Relaxed crystal structures

Ti4MoNi3 (Im-3m), relaxed in r2SCAN:
{"group": "Im-3m", "cell": {"a": 6.062}, "sites": [["Mo", "2a", 0, 0, 0], ["Ni", "6b", 0, 0.5, 0.5], ["Ti", "8c", 0.25, 0.25, 0.25]]}

MgTiNi2 (Fm-3m), relaxed in r2SCAN:
{"group": "Fm-3m", "cell": {"a": 5.971}, "sites": [["Mg", "4a", 0, 0, 0], ["Ti", "4b", 0.5, 0.5, 0.5], ["Ni", "8c", 0.25, 0.25, 0.25]]}

V3Ni2Si (Fd-3m), no spin, relaxed in r2SCAN:
{"group": "Fd-3m", "origin": 2, "cell": {"a": 10.555}, "sites": [["V", "48f", 0.3246, 0.125, 0.125], ["Ni", "32e", 0.2887, 0.2887, 0.2887], ["Si", "16d", 0.5, 0.5, 0.5]]}

Ti4MoNi3 (P4/mmm), relaxed in r2SCAN:
{"group": "P4/mmm", "cell": {"a": 5.976, "c": 3.118}, "sites": [["Ti", "4j", 0.2525, 0.2525, 0], ["Mo", "1b", 0, 0, 0.5], ["Ni", "1d", 0.5, 0.5, 0.5], ["Ni", "2e", 0, 0.5, 0.5]]}

Ti5VNi4 (P4/m), relaxed in r2SCAN:
{"group": "P4/m", "cell": {"a": 6.747, "c": 3.029}, "sites": [["V", "1a", 0, 0, 0], ["Ni", "4j", 0.3698, 0.236, 0], ["Ti", "4k", 0.0798, 0.3165, 0.5], ["Ti", "1d", 0.5, 0.5, 0.5]]}

Ti5VNi4 (P4/m), no spin, relaxed in r2SCAN:
{"group": "P4/m", "cell": {"a": 6.83, "c": 2.918}, "sites": [["V", "1a", 0, 0, 0], ["Ni", "4j", 0.3756, 0.2319, 0], ["Ti", "4k", 0.0811, 0.3132, 0.5], ["Ti", "1d", 0.5, 0.5, 0.5]]}

Ti5NbNi4 (P4/m), relaxed in r2SCAN:
{"group": "P4/m", "cell": {"a": 6.909, "c": 2.947}, "sites": [["Nb", "1a", 0, 0, 0], ["Ni", "4j", 0.3799, 0.2338, 0], ["Ti", "4k", 0.0873, 0.3221, 0.5], ["Ti", "1d", 0.5, 0.5, 0.5]]}

Ti4MoNi3 (P4/mmm), relaxed in r2SCAN:
{"group": "P4/mmm", "cell": {"a": 3.103, "c": 11.618}, "sites": [["Mo", "1a", 0, 0, 0], ["Ti", "2h", 0.5, 0.5, 0.1291], ["Ni", "2g", 0, 0, 0.2629], ["Ti", "2h", 0.5, 0.5, 0.3781], ["Ni", "1b", 0, 0, 0.5]]}

Ti4MoNi3 (Cmmm), relaxed in r2SCAN:
{"group": "Cmmm", "cell": {"a": 6.28, "b": 23.114, "c": 3.079}, "sites": [["Ti", "4i", 0, 0.0558, 0], ["Ti", "4i", 0, 0.1828, 0], ["Ti", "4i", 0, 0.3131, 0], ["Ti", "4i", 0, 0.4366, 0], ["Mo", "4f", 0.25, 0.25, 0.5], ["Ni", "4h", 0.2879, 0, 0.5], ["Ni", "8q", 0.2429, 0.1184, 0.5]]}

Ti4MoNi3 (Cmcm), relaxed in r2SCAN:
{"group": "Cmcm", "cell": {"a": 22.953, "b": 6.222, "c": 6.254}, "sites": [["Ti", "8g", 0.056, 0.003, 0.25], ["Ti", "8g", 0.0624, 0.474, 0.25], ["Ti", "8g", 0.1818, 0.0102, 0.25], ["Ti", "8g", 0.187, 0.4993, 0.25], ["Mo", "8d", 0.25, 0.25, 0], ["Ni", "8f", 0, 0.2843, 0.5341], ["Ni", "16h", 0.1182, 0.2512, 0.5275]]}

Ti4MoNi3 (Cmcm), relaxed in PBEsol:
{"group": "Cmcm", "cell": {"a": 22.719, "b": 6.172, "c": 6.231}, "sites": [["Ti", "8g", 0.0571, 0.0038, 0.25], ["Ti", "8g", 0.0623, 0.4735, 0.25], ["Ti", "8g", 0.1821, 0.0099, 0.25], ["Ti", "8g", 0.1867, 0.4969, 0.25], ["Mo", "8d", 0.25, 0.25, 0], ["Ni", "8f", 0, 0.2778, 0.5349], ["Ni", "16h", 0.1184, 0.2529, 0.5286]]}

Ti4MoNi3 (Pmma), relaxed in r2SCAN:
{"group": "Pmma", "cell": {"a": 4.265, "b": 11.493, "c": 4.559}, "sites": [["Mo", "2e", 0.25, 0, 0.7553], ["Ti", "4k", 0.25, 0.1317, 0.2627], ["Ni", "4k", 0.25, 0.2646, 0.8083], ["Ti", "4k", 0.25, 0.379, 0.2733], ["Ni", "2f", 0.25, 0.5, 0.8158]]}

Ti4MoNi3 (Pmm2), relaxed in r2SCAN:
{"group": "Pmm2", "cell": {"a": 2.941, "b": 4.084, "c": 9.522}, "sites": [["Ti", "1a", 0, 0, 0.137], ["Ti", "1b", 0, 0.5, 0.8622], ["Ti", "1c", 0.5, 0, 0.6582], ["Ti", "1d", 0.5, 0.5, 0.3506], ["Mo", "1a", 0, 0, 0.4076], ["Ni", "1b", 0, 0.5, 0.5994], ["Ni", "1c", 0.5, 0, 0.9167], ["Ni", "1d", 0.5, 0.5, 0.0747]]}

Ti4MoNi3 (Cmmm), relaxed in r2SCAN:
{"group": "Cmmm", "cell": {"a": 11.939, "b": 5.997, "c": 3.115}, "sites": [["Mo", "2a", 0, 0, 0], ["Ni", "2b", 0.5, 0, 0], ["Ni", "4g", 0.2505, 0, 0], ["Ti", "8q", 0.126, 0.2525, 0.5]]}

Ti4VNi2Cu (P4/mmm), relaxed in r2SCAN:
{"group": "P4/mmm", "cell": {"a": 5.997, "c": 3.133}, "sites": [["Ti", "4j", 0.2511, 0.2511, 0], ["V", "1b", 0, 0, 0.5], ["Cu", "1d", 0.5, 0.5, 0.5], ["Ni", "2e", 0, 0.5, 0.5]]}
